Relaxed structures: CuCd4As3

In CuCd4As3 at 1 GPa, every As atom was replaced by P or Sb. Each began in the structure of CuCd4As3, and the atoms and the lattice relaxed at 1 GPa within its symmetry.

CuCd4As3 (P-6m2), at 1 GPa, relaxed in PBEsol (VASP):
{"group": "P-6m2", "cell": {"a": 4.713, "c": 8.725}, "sites": [["As", "1d", "1/3", "2/3", 0.5], ["As", "2i", "2/3", "1/3", 0.1476], ["Cd", "1a", 0, 0, 0], ["Cd", "1b", 0, 0, 0.5], ["Cd", "2h", "1/3", "2/3", 0.1863], ["Cu", "1f", "2/3", "1/3", 0.5]]}

CuCd4P3 (P-6m2), at 1 GPa, relaxed in PBEsol (VASP):
{"group": "P-6m2", "cell": {"a": 4.579, "c": 8.546}, "sites": [["Cd", "1a", 0, 0, 0], ["Cd", "1b", 0, 0, 0.5], ["Cd", "2h", "1/3", "2/3", 0.1917], ["Cu", "1f", "2/3", "1/3", 0.5], ["P", "1d", "1/3", "2/3", 0.5], ["P", "2i", "2/3", "1/3", 0.1357]]}

CuCd4Sb3 (P-6m2), at 1 GPa, relaxed in PBEsol (VASP):
{"group": "P-6m2", "cell": {"a": 4.94, "c": 8.957}, "sites": [["Cd", "1a", 0, 0, 0], ["Cd", "1b", 0, 0, 0.5], ["Cd", "2h", "1/3", "2/3", 0.1621], ["Cu", "1f", "2/3", "1/3", 0.5], ["Sb", "1d", "1/3", "2/3", 0.5], ["Sb", "2i", "2/3", "1/3", 0.2105]]}
